Relaxed structures from a DFT study of interstitial O near the interface of amorphous HfO2 on amorphous In3GaZn2O8

They can include metastable forms and reference structures, such as a clean host or a free molecule. Learned potentials proposed many of the starting structures, and made any amorphous part.

A periodic cell (Ga10Hf40In30O161Zn20), relaxed in HSE06:
261
Lattice="11 0 0 0 11 0 0 0 26.6804" pbc="T T T"
O 4.347 5.794 0.328
In 1.724 9.258 0.274
O 5.05 0.058 0.556
O 3.479 8.298 0.726
Ga 0.825 4.092 0.768
O 10.509 5.409 0.927
In 9.636 1.838 0.962
Zn 5.059 1.916 1.131
O 0.419 7.792 1.127
O 7.032 5.323 1.428
Zn 6.906 7.41 1.429
O 7.434 9.681 1.473
O 8.86 7.366 1.572
In 9.609 9.41 1.795
O 0.6 2.605 1.926
O 0.693 10.222 1.903
In 1.892 0.953 1.951
O 1.942 5.079 1.976
In 4.85 9.529 1.96
In 3.659 6.54 2.107
Zn 7.209 0.43 2.285
In 8.897 5.28 2.35
O 3.553 2.164 2.447
Ga 0.734 6.47 2.414
O 9.231 0.424 2.486
O 6.444 2.302 2.525
Zn 5.95 4.152 2.458
O 9.169 3.218 2.767
O 5.377 7.638 2.761
O 3.107 10.416 2.925
Zn 3.021 3.833 3.273
O 2.119 7.369 3.276
O 4.603 5.049 3.444
O 5.765 10.716 3.545
O 10.489 5.98 3.661
In 1.52 9.26 3.692
Zn 4.207 0.851 3.847
O 10.244 9.102 3.883
Zn 7.773 2.442 3.974
In 0 3.349 3.999
O 7.885 5.625 4.235
O 0.652 1.272 4.3
In 9.924 0.119 4.519
In 5.751 6.585 4.662
In 9.216 7.392 4.66
O 1.843 3.986 4.758
O 7.993 0.677 4.941
O 7.261 8.098 4.864
In 6.612 9.936 5.312
O 3.451 1.308 5.505
O 9.787 3.661 5.628
O 7.055 3.091 5.683
O 3.813 6.897 5.671
O 1.825 9.293 5.741
Ga 8.077 4.651 5.846
In 1.51 1.091 6.243
In 2.594 5.249 6.216
O 6.306 5.511 6.345
O 4.718 9.694 6.31
O 10.628 0.002 6.518
O 9.88 7.9 6.543
Ga 3.329 8.458 6.506
Ga 4.236 0.387 6.905
In 7.605 1.41 6.946
Zn 5.495 3.58 6.864
Zn 0.294 9.143 6.965
O 7.419 10.344 7.194
O 5.549 1.551 7.385
O 8.804 5.285 7.444
O 3.826 4.243 7.487
O 1.002 5.487 7.463
In 10.564 3.943 7.645
O 2.715 0.255 7.903
O 0.832 2.219 7.898
Ga 9.135 7.018 7.929
O 9.067 2.282 8.055
Zn 6.351 6.032 8.165
O 2.807 8.082 8.238
In 10.286 0.545 8.553
O 7.526 7.529 8.73
O 6.325 4.056 8.795
O 0.463 9.733 8.85
Zn 1.458 6.696 8.953
In 7.02 9.632 9.075
Zn 2.121 1.89 9.328
O 10.403 6.994 9.271
Zn 5.417 1.28 9.397
In 4.301 4.425 9.536
In 2.599 9.751 9.517
O 5.002 10.35 9.566
O 7.282 1.213 9.702
In 8.013 3.326 9.721
O 9.026 10.008 9.719
O 10.022 4.205 9.764
O 5.262 6.388 9.822
O 3.977 2.408 9.854
O 2.649 5.63 10.207
Ga 10.491 8.772 10.246
O 10.415 1.159 10.502
O 2.301 0.407 10.727
Ga 9.782 5.874 10.744
O 1.318 8.018 10.705
In 6.992 7.027 10.981
O 1.64 2.923 11.127
O 7.994 5.237 11.14
In 3.76 7.155 11.099
In 8.511 0.545 11.232
O 6.64 9.044 11.15
O 9.149 7.631 11.304
In 10.606 2.992 11.548
O 3.566 9.111 11.544
Ga 5.155 10.09 11.533
O 8.509 2.668 11.728
Zn 0.745 0.357 11.836
In 3.552 1.867 11.886
O 4.053 4.028 12.023
In 2.025 4.737 12.041
O 10.862 5.201 12.12
O 10.779 9.666 12.073
O 5.413 0.84 12.215
O 5.389 6.714 12.534
In 1.305 8.32 12.78
Zn 8.059 4.169 12.864
O 8.049 10.675 13.013
O 10.822 1.504 13.136
O 2.576 6.554 13.093
In 9.097 8.768 13.06
Ga 5.023 5.016 13.184
O 2.615 0.981 13.535
O 5.2 9.822 13.69
O 6.416 4.03 13.764
O 10.681 7.456 13.819
O 1.226 3.893 13.861
Zn 5.845 8.008 14.004
O 7.708 7.705 14.065
Hf 6.356 0.386 14.211
Hf 10.942 5.532 14.296
Zn 3.361 10.337 14.334
O 9.187 4.542 14.383
Zn 9.776 0.769 14.669
Hf 1.215 2.02 14.666
O 2.236 8.728 14.654
O 4.32 5.197 14.905
O 5.218 1.907 15.087
Hf 3.13 6.846 15.165
O 0.502 0.003 15.374
O 8.081 0.426 15.378
O 10.461 2.454 15.647
Zn 8.243 6.74 15.579
O 1.454 5.803 15.72
O 4.844 7.885 15.687
Hf 5.839 3.876 15.75
O 2.471 2.425 16.207
O 9.966 5.944 16.197
O 5.861 10.758 16.199
O 3.093 10.808 16.256
O 7.496 2.789 16.358
Hf 9.241 3.849 16.413
O 6.929 5.454 16.385
Hf 1.342 9.837 16.705
Hf 4.362 1.229 16.854
O 2.447 7.327 17.122
O 7.617 7.976 17.059
Hf 5.734 8.93 17.222
Hf 7.806 0.892 17.311
O 4.702 3.392 17.329
O 10.856 8.268 17.394
O 0.104 4.114 17.578
Hf 0.539 6.3 17.571
O 2.94 8.556 17.631
O 9.534 10.69 17.643
Hf 1.994 3.304 17.91
O 8.65 4.679 18.195
O 5.983 1.319 18.33
O 9.236 2.08 18.253
Hf 9.058 8.828 18.337
Hf 7.093 6.047 18.356
O 7.272 10.073 18.527
O 1.276 10.777 18.48
O 5.398 7.456 18.557
O 4.607 10.022 18.629
O 3.365 1.919 18.683
O 2.146 5.127 18.732
O 0.874 2.192 19.166
Hf 10.476 0.588 19.258
O 6.009 4.817 19.331
Hf 10.043 3.698 19.442
Hf 5.243 3.026 19.452
O 10.71 5.921 19.494
O 8.385 7.208 19.487
Hf 3.756 8.258 19.596
O 1.611 7.783 19.872
O 10.05 9.511 19.99
Hf 2.505 0.739 20.127
Hf 5.968 10.831 20.053
O 6.815 2.413 20.53
Hf 1.566 5.828 20.622
O 9.811 1.984 20.719
O 8.688 4.537 20.71
O 3.691 6.534 20.663
O 4.514 1.097 20.755
O 2.749 9.811 20.83
O 0.637 0.234 21.02
O 5.124 9.138 21.018
O 0.436 4.053 21.068
Hf 9.328 6.361 21.145
O 4.334 3.724 21.176
Hf 0.736 9.114 21.225
O 7.409 10.684 21.394
O 2.296 1.991 21.741
O 0.12 7.015 21.895
Hf 7.497 3.496 21.994
Hf 0.305 2.205 22.091
O 8.066 7.622 22.1
Hf 4.413 5.525 22.263
O 6.432 5.225 22.409
O 2.272 5.665 22.532
Hf 4.157 2.2 22.678
Hf 3.917 9.218 22.686
Hf 8.236 9.534 22.675
O 10.244 9.422 22.816
O 1.985 8.598 22.864
O 8.886 5.377 23.072
O 4.209 0.114 23.173
O 6.204 2.387 23.275
O 8.903 2.641 23.283
O 4.796 7.414 23.305
O 0.604 0.71 23.736
O 4.042 4.081 23.659
O 0.426 3.284 23.839
Hf 7.296 6.597 23.808
Hf 1.36 6.884 23.82
O 7.303 8.653 24.277
O 8.63 10.925 24.265
O 3.213 1.886 24.606
Hf 9.717 4.249 24.57
Hf 7.55 1.718 24.68
Hf 10.53 10.275 24.703
O 10.957 5.933 24.924
O 3.779 9.259 24.885
O 6.151 0.214 24.959
O 5.782 5.836 25.009
O 2.823 6.331 25.048
Hf 4.141 0.182 25.309
Hf 1.167 1.934 25.272
O 0.601 8.531 25.256
O 8.037 3.523 25.491
O 8.451 6.241 25.48
Hf 3.838 4.355 25.622
Hf 4.506 7.413 25.593
Hf 7.314 9.908 26.078
O 10.854 0.596 26.208
O 10.59 3.144 26.223
O 9.314 9.167 26.226
O 2.153 3.543 26.3
Zn 6.752 4.694 26.311
O 5.261 3.209 26.418
Hf 10.048 7.132 26.371
O 2.381 0.318 26.528
O 7.959 0.981 26.639
O 6.051 8.329 26.567

A periodic cell (Ga10Hf40In30O161Zn20, charge -2), relaxed in HSE06:
261
Lattice="11 0 0 0 11 0 0 0 26.6804" pbc="T T T"
In 1.733 9.271 0.243
O 4.35 5.86 0.295
O 5.021 0.115 0.591
O 3.494 8.336 0.725
Ga 0.817 4.106 0.762
In 9.632 1.866 0.939
O 10.523 5.431 0.952
Zn 5.002 1.964 1.137
O 0.462 7.789 1.121
O 7.04 5.378 1.389
Zn 6.924 7.462 1.395
O 7.418 9.685 1.447
O 8.882 7.396 1.597
In 9.601 9.434 1.776
In 1.875 0.963 1.948
O 0.595 2.627 1.934
O 0.684 10.227 1.89
O 1.958 5.096 1.96
In 4.845 9.559 1.962
In 3.658 6.578 2.082
Zn 7.19 0.48 2.158
Zn 5.925 4.183 2.338
In 8.888 5.302 2.334
Ga 0.735 6.47 2.415
O 9.217 0.445 2.47
O 3.524 2.18 2.469
O 6.43 2.336 2.496
O 5.382 7.664 2.745
O 9.153 3.24 2.758
O 3.093 10.431 2.935
Zn 3.015 3.869 3.265
O 2.119 7.373 3.284
O 4.61 5.069 3.395
O 5.764 10.759 3.52
O 10.491 5.981 3.667
In 1.5 9.266 3.668
Zn 4.19 0.865 3.855
Zn 7.739 2.444 3.946
O 10.232 9.121 3.873
In 10.985 3.366 3.993
O 7.879 5.641 4.226
O 0.639 1.288 4.3
In 9.906 0.139 4.5
In 5.744 6.586 4.634
In 9.201 7.407 4.628
O 1.829 4.015 4.744
O 7.979 0.696 4.933
O 7.245 8.11 4.851
In 6.597 9.956 5.276
O 3.435 1.312 5.517
O 9.768 3.66 5.621
O 3.799 6.901 5.649
O 7.029 3.096 5.664
O 1.799 9.309 5.718
Ga 8.057 4.651 5.827
In 1.49 1.076 6.244
In 2.568 5.267 6.216
O 6.281 5.514 6.324
O 4.697 9.701 6.28
O 10.599 0.005 6.505
O 9.856 7.896 6.521
Ga 3.305 8.466 6.474
Zn 5.472 3.581 6.85
Ga 4.221 0.382 6.918
In 7.576 1.415 6.931
Zn 0.268 9.143 6.946
O 7.387 10.35 7.168
O 5.526 1.561 7.388
O 8.773 5.28 7.427
O 3.805 4.252 7.47
O 0.969 5.479 7.459
In 10.529 3.935 7.649
O 2.69 0.239 7.897
O 0.806 2.212 7.895
Ga 9.086 7.018 7.898
O 9.037 2.279 8.04
Zn 6.309 6.023 8.154
O 2.757 8.077 8.188
In 10.247 0.546 8.547
O 7.477 7.527 8.688
O 6.295 4.047 8.78
O 0.42 9.735 8.827
Zn 1.424 6.684 8.952
In 6.98 9.62 9.047
O 10.338 6.982 9.249
Zn 5.393 1.291 9.415
Zn 2.068 1.883 9.351
In 4.268 4.416 9.526
In 2.566 9.73 9.501
O 4.998 10.363 9.522
O 7.262 1.224 9.706
In 7.977 3.314 9.732
O 8.979 10.007 9.687
O 9.973 4.184 9.759
O 5.224 6.374 9.815
O 3.936 2.407 9.86
O 2.611 5.592 10.188
Ga 10.428 8.763 10.205
O 10.363 1.163 10.497
O 1.264 7.989 10.627
O 2.256 0.391 10.72
Ga 9.716 5.852 10.724
In 6.933 7.01 10.99
O 1.583 2.902 11.128
O 7.932 5.21 11.138
In 3.715 7.104 11.132
O 6.622 9.042 11.125
In 8.474 0.529 11.243
O 9.075 7.605 11.28
O 3.547 9.09 11.412
Ga 5.127 10.075 11.518
In 10.553 2.973 11.612
Zn 0.698 0.327 11.83
O 8.452 2.655 11.75
In 3.512 1.865 11.902
In 1.982 4.704 12.05
O 10.713 9.63 11.999
O 4.013 4.016 12.071
O 10.814 5.191 12.085
O 5.38 0.846 12.176
O 5.355 6.718 12.54
In 1.224 8.239 12.686
Zn 7.941 4.138 12.891
O 2.556 6.512 13.018
In 9.039 8.741 13.044
O 8.034 10.665 13.038
O 10.759 1.436 13.135
Ga 4.887 5.067 13.272
O 2.575 0.98 13.541
O 5.152 9.81 13.591
O 1.119 3.832 13.847
O 6.325 4.124 13.843
O 10.604 7.437 13.763
Zn 5.781 8.012 14.021
O 7.65 7.71 14.092
Hf 6.299 0.384 14.214
Hf 10.861 5.503 14.254
Zn 3.313 10.323 14.288
O 9.152 4.44 14.36
O 2.256 8.716 14.396
Zn 9.718 0.672 14.69
Hf 1.136 1.966 14.705
O 4.225 5.286 14.987
O 5.203 1.926 15.068
Hf 3.011 7.008 15.27
O 0.424 10.889 15.348
O 7.992 0.488 15.412
O 1.357 5.88 15.602
Zn 8.182 6.744 15.618
O 10.392 2.372 15.662
O 4.803 7.943 15.713
Hf 5.736 3.913 15.815
O 9.899 5.91 16.131
O 5.739 10.674 16.089
O 2.418 2.333 16.198
O 3.026 10.62 16.248
O 7.434 2.868 16.411
Hf 9.255 3.83 16.433
O 6.836 5.489 16.436
Hf 4.228 1.141 16.761
Hf 1.252 9.73 16.753
O 2.179 7.867 16.968
O 7.608 7.983 17.09
Hf 5.761 8.929 17.222
Hf 7.757 0.992 17.342
O 4.467 3.437 17.324
O 10.654 8.294 17.411
Hf 0.533 6.384 17.47
O 0.152 4.115 17.571
O 9.447 10.73 17.706
Hf 2.138 3.394 17.944
O 5.846 1.323 18.203
O 9.219 2.142 18.225
O 8.694 4.727 18.197
O 2.162 5.475 18.264
Hf 7.075 5.988 18.402
Hf 8.981 8.849 18.412
O 3.301 1.619 18.508
O 5.359 7.382 18.502
O 7.187 10.123 18.52
O 1.227 10.622 18.543
O 4.531 9.878 18.582
O 0.873 2.146 19.104
Hf 10.471 0.606 19.255
O 6.107 4.606 19.305
Hf 4.96 2.995 19.427
Hf 10.07 3.711 19.433
O 10.827 5.887 19.512
O 8.379 7.166 19.507
Hf 3.862 8.209 19.677
O 3.031 3.818 19.776
O 1.815 7.703 19.937
O 10.032 9.475 20.048
Hf 5.969 10.965 20.031
Hf 2.44 0.766 20.116
O 6.737 2.071 20.387
Hf 1.847 5.546 20.378
O 4.407 1.145 20.729
O 9.804 1.974 20.69
O 3.949 6.423 20.654
O 8.681 4.476 20.773
O 2.751 9.85 20.863
O 0.608 0.243 21.037
O 0.465 4.014 21.044
O 5.119 9.149 21.034
Hf 9.41 6.325 21.138
Hf 0.778 9.057 21.193
O 7.38 10.654 21.361
O 4.989 3.656 21.459
O 2.288 2.01 21.807
Hf 7.199 3.404 21.768
O 0.112 7.11 21.933
Hf 0.287 2.201 22.073
O 8.137 7.655 22.061
O 6.564 5.343 22.426
Hf 4.53 5.58 22.375
O 2.339 5.664 22.399
Hf 8.304 9.55 22.614
Hf 4.138 2.196 22.714
Hf 3.901 9.277 22.689
O 10.297 9.48 22.817
O 2.004 8.6 22.884
O 9.073 5.551 23.106
O 4.247 0.15 23.198
O 8.793 2.751 23.202
O 6.195 2.32 23.31
O 4.796 7.492 23.309
O 4 4.086 23.678
Hf 1.36 6.829 23.679
O 0.645 0.713 23.755
O 0.395 3.27 23.833
Hf 7.425 6.639 23.786
O 7.405 8.684 24.247
O 8.664 10.961 24.246
Hf 9.7 4.26 24.517
Hf 7.585 1.745 24.634
O 3.238 1.901 24.668
Hf 10.559 10.278 24.687
O 0.031 5.917 24.945
O 5.814 5.882 24.946
O 3.755 9.297 24.902
O 6.172 0.215 24.987
O 2.867 6.319 24.959
O 0.609 8.529 25.249
Hf 4.165 0.201 25.337
Hf 1.166 1.947 25.277
O 8.065 3.512 25.52
O 8.495 6.222 25.517
Hf 4.514 7.441 25.548
Hf 3.811 4.396 25.627
Hf 7.362 9.912 26.033
O 10.855 0.622 26.21
O 10.6 3.173 26.222
O 9.351 9.175 26.231
O 2.153 3.558 26.311
Zn 6.784 4.753 26.253
Hf 10.121 7.131 26.347
O 2.377 0.331 26.546
O 5.255 3.312 26.495
O 6.076 8.352 26.503
O 7.965 0.979 26.648

A periodic cell (Ga10Hf40In30O161Zn20, charge +1, net moment 1 μB), relaxed in HSE06:
261
Lattice="11 0 0 0 11 0 0 0 26.6804" pbc="T T T"
O 4.383 5.81 0.341
In 1.737 9.259 0.291
O 5.065 0.049 0.557
O 3.502 8.304 0.732
Ga 0.82 4.095 0.768
O 10.508 5.412 0.94
In 9.63 1.848 0.956
Zn 5.063 1.902 1.143
O 0.434 7.786 1.125
O 7.044 5.324 1.415
Zn 6.912 7.41 1.428
O 7.434 9.693 1.47
O 8.867 7.376 1.575
In 9.612 9.42 1.797
O 0.596 2.61 1.922
O 0.692 10.221 1.906
In 1.883 0.958 1.968
O 1.953 5.085 1.965
In 4.85 9.537 1.981
In 3.665 6.547 2.117
Zn 7.213 0.425 2.318
O 3.553 2.163 2.449
Zn 5.951 4.152 2.434
In 8.898 5.281 2.355
Ga 0.74 6.467 2.419
O 9.234 0.432 2.478
O 6.452 2.3 2.518
O 9.17 3.221 2.763
O 5.39 7.643 2.758
O 3.105 10.418 2.931
Zn 3.026 3.837 3.27
O 2.122 7.371 3.281
O 4.611 5.049 3.435
O 5.76 10.72 3.557
O 10.493 5.981 3.665
In 1.517 9.261 3.696
Zn 4.202 0.857 3.853
O 10.243 9.108 3.883
Zn 7.775 2.453 3.968
In 0 3.354 3.994
O 7.885 5.63 4.233
O 0.659 1.276 4.29
In 9.926 0.128 4.511
O 1.84 3.993 4.749
In 5.755 6.584 4.657
In 9.217 7.397 4.655
O 7.992 0.681 4.928
O 7.262 8.098 4.866
In 6.615 9.935 5.317
O 3.448 1.315 5.51
O 9.781 3.657 5.622
O 7.048 3.095 5.672
O 3.814 6.899 5.66
O 1.829 9.303 5.741
Ga 8.072 4.653 5.841
In 1.508 1.096 6.239
In 2.584 5.26 6.206
O 6.3 5.508 6.338
O 4.722 9.695 6.316
O 10.629 0.01 6.507
O 9.876 7.902 6.539
Ga 3.331 8.458 6.498
Zn 5.483 3.583 6.843
Ga 4.236 0.387 6.902
In 7.601 1.42 6.929
Zn 0.29 9.146 6.952
O 7.429 10.355 7.189
O 5.546 1.557 7.38
O 8.795 5.282 7.442
O 3.814 4.241 7.47
O 0.996 5.486 7.463
In 10.558 3.943 7.634
O 2.717 0.261 7.907
O 0.827 2.219 7.905
Ga 9.121 7.018 7.916
O 9.057 2.289 8.051
Zn 6.344 6.032 8.155
O 2.805 8.076 8.225
In 10.272 0.549 8.535
O 7.513 7.531 8.724
O 6.31 4.058 8.784
O 0.452 9.743 8.836
Zn 1.455 6.69 8.948
In 7.01 9.634 9.059
Zn 2.132 1.868 9.312
O 10.376 6.992 9.267
Zn 5.408 1.296 9.385
In 4.287 4.43 9.511
In 2.594 9.744 9.501
O 5.015 10.363 9.556
O 7.271 1.226 9.706
In 7.991 3.326 9.713
O 9.009 10.009 9.707
O 10.01 4.209 9.759
O 5.262 6.384 9.821
O 3.962 2.419 9.86
O 2.643 5.614 10.214
Ga 10.468 8.775 10.211
O 10.398 1.157 10.487
O 1.301 8.006 10.648
O 2.302 0.407 10.723
Ga 9.762 5.871 10.737
In 6.99 7.031 10.964
O 7.979 5.229 11.149
In 3.77 7.137 11.099
In 8.493 0.538 11.223
O 1.627 2.914 11.202
O 6.657 9.058 11.161
O 9.134 7.62 11.311
In 10.578 2.993 11.501
O 3.567 9.104 11.483
Ga 5.154 10.092 11.514
O 8.493 2.664 11.729
Zn 0.729 0.358 11.802
In 3.555 1.873 11.889
O 10.761 9.667 12.024
O 4.048 4.021 12.064
In 2.031 4.736 12.066
O 10.851 5.191 12.124
O 5.415 0.846 12.217
O 5.409 6.717 12.549
In 1.299 8.315 12.688
Zn 8.001 4.142 12.869
In 9.099 8.777 13.049
O 10.808 1.51 13.119
O 2.608 6.55 13.059
O 8.098 10.71 13.051
Ga 5 5.033 13.219
O 2.609 0.997 13.542
O 5.199 9.821 13.649
O 6.38 4.031 13.823
O 10.69 7.479 13.8
O 1.235 3.97 13.993
Zn 5.866 8.033 13.986
O 7.725 7.766 14.129
Hf 6.339 0.39 14.206
Hf 10.876 5.555 14.25
Zn 3.36 10.36 14.291
O 9.158 4.53 14.378
O 2.285 8.76 14.445
Zn 9.727 0.725 14.624
Hf 1.159 2.011 14.625
O 4.295 5.25 14.936
O 5.208 1.885 15.118
Hf 3.158 6.979 15.125
O 0.431 10.919 15.334
O 8.037 0.497 15.407
Zn 8.218 6.735 15.608
O 10.443 2.421 15.651
O 1.477 5.919 15.69
O 4.848 7.931 15.698
Hf 5.77 3.879 15.792
O 2.451 2.195 16.178
O 9.974 5.946 16.162
O 5.822 10.694 16.159
O 3.083 10.569 16.294
O 7.462 2.844 16.417
Hf 9.251 3.832 16.419
O 6.896 5.454 16.407
Hf 1.262 9.755 16.659
Hf 4.299 1.11 16.828
O 2.113 7.687 16.859
O 7.606 7.933 17.119
Hf 5.779 8.922 17.233
Hf 7.783 0.956 17.329
O 4.524 3.373 17.31
O 10.668 8.275 17.421
O 0.205 4.162 17.565
Hf 0.471 6.388 17.56
O 9.452 10.716 17.7
Hf 2.075 3.27 17.793
O 9.26 2.14 18.208
O 8.732 4.734 18.183
O 2.473 5.378 18.163
O 5.907 1.293 18.277
Hf 7.114 6.004 18.369
Hf 8.983 8.847 18.426
O 5.329 7.401 18.525
O 7.197 10.068 18.54
O 1.246 10.669 18.46
O 3.34 1.784 18.624
O 4.516 9.909 18.581
O 0.889 2.177 19.091
Hf 10.492 0.605 19.228
O 2.672 4.541 19.349
O 6.043 4.705 19.273
Hf 5.133 2.987 19.433
Hf 10.12 3.711 19.433
O 10.841 5.893 19.488
O 8.396 7.166 19.52
Hf 3.845 8.226 19.69
O 1.722 7.769 19.808
O 10.043 9.495 20.034
Hf 2.481 0.721 20.125
Hf 5.962 10.868 20.064
O 6.769 2.27 20.439
O 4.468 1.089 20.742
O 9.83 1.99 20.681
O 8.708 4.51 20.705
Hf 1.627 5.831 20.721
O 3.75 6.552 20.798
O 2.758 9.811 20.855
O 0.629 0.231 21.007
O 5.139 9.131 21.028
O 0.433 4.063 21.106
Hf 9.357 6.336 21.182
Hf 0.756 9.109 21.216
O 4.485 3.706 21.269
O 7.396 10.676 21.379
O 2.289 2.012 21.723
Hf 7.435 3.419 21.883
O 0.17 7.03 21.866
Hf 0.296 2.201 22.098
O 8.088 7.625 22.083
O 6.497 5.216 22.404
Hf 4.481 5.508 22.385
O 2.275 5.648 22.595
Hf 4.141 2.182 22.703
Hf 3.918 9.213 22.724
Hf 8.275 9.535 22.651
O 10.283 9.412 22.814
O 1.998 8.587 22.868
O 8.973 5.463 23.082
O 4.221 0.106 23.177
O 6.201 2.353 23.235
O 8.874 2.675 23.207
O 4.845 7.435 23.336
O 0.613 0.712 23.731
O 4.033 4.053 23.713
O 0.416 3.273 23.842
Hf 7.336 6.61 23.814
Hf 1.368 6.899 23.877
O 8.66 10.944 24.224
O 7.368 8.664 24.262
Hf 7.561 1.712 24.642
O 3.207 1.858 24.616
Hf 9.72 4.252 24.551
Hf 10.544 10.275 24.705
O 3.777 9.255 24.895
O 6.161 0.212 24.95
O 5.784 5.818 24.978
O 10.969 5.929 24.953
O 2.84 6.342 25.071
Hf 4.149 0.175 25.328
Hf 1.169 1.931 25.281
O 0.62 8.532 25.261
O 8.039 3.515 25.452
O 8.451 6.227 25.496
Hf 4.535 7.418 25.611
Hf 3.844 4.36 25.671
Hf 7.333 9.923 26.078
O 10.864 0.597 26.206
O 10.585 3.153 26.219
O 9.329 9.175 26.226
O 2.154 3.537 26.306
Zn 6.774 4.695 26.296
O 5.266 3.212 26.445
Hf 10.049 7.131 26.391
O 2.389 0.312 26.544
O 6.095 8.318 26.537
O 7.981 0.982 26.601
